Relaxed point defects in CaNi4Yb (F-43m)

Each is one defect in a periodic cell, named by the atoms that it adds and removes. Nearby atoms may have rearranged, and its site needn't be the most stable one. Unless it was free, the lattice is the bulk crystal's, which may come from another functional.

One interstitial H atom (Ca8HNi32Yb8, net moment 9.3 μB), relaxed in r2SCAN with the lattice free:
49
Lattice="7.1062 0 -7.1062 -7.1062 -7.1062 0 0 7.1062 -7.1062" pbc="T T T"
Yb 1.778 1.773 -12.425
Yb 5.331 5.326 -12.441
Ni 0.886 -0.89 -11.551
Ni -0.885 0.881 -11.551
Ni 4.441 2.666 -11.551
Ni 2.67 4.436 -11.551
Ni -0.885 -0.89 -9.78
Ni 0.888 0.883 -9.778
Ni 2.668 2.664 -9.778
Ni 4.441 4.436 -9.78
Yb 1.778 -1.764 -8.888
Yb -1.759 1.773 -8.888
Yb 5.315 1.773 -8.888
Yb 1.778 5.31 -8.888
Ni -0.894 -2.661 -7.996
Ni -2.657 -0.898 -7.996
Ni 4.441 -0.89 -7.996
Ni 2.668 0.883 -7.998
Ni 0.888 2.664 -7.998
Ni -0.885 4.436 -7.996
Ni 0.829 -4.384 -7.939
Ni -4.38 0.825 -7.939
Ca -3.548 -3.553 -7.108
Ca -0.002 -0.007 -7.108
Ni -0.894 -4.441 -6.216
Ni 0.886 -2.661 -6.216
Ni -4.437 -0.898 -6.216
Ni 2.67 -0.89 -6.225
Ni -2.657 0.882 -6.216
Ni 4.441 0.881 -6.225
Ni -0.885 2.666 -6.225
Ni 0.886 4.436 -6.225
Yb 1.778 1.773 -5.351
Yb -1.775 -1.78 -5.335
Ni -2.657 -4.441 -4.453
Ni -4.437 -2.661 -4.453
Ni 0.886 -0.898 -4.453
Ni -0.894 0.882 -4.453
Ca -0.002 -3.553 -3.562
Ca -3.548 -0.007 -3.562
Ca 3.554 -0.002 -3.557
Ca 0.002 3.549 -3.557
Ni -4.38 -4.384 -2.73
Ni -2.657 -2.661 -2.673
Ni -0.894 -0.898 -2.673
Ni 0.829 0.825 -2.73
H -5.328 -5.333 -1.782
Ca -3.553 -3.557 -0.006
Ca 0.002 -0.002 -0.006
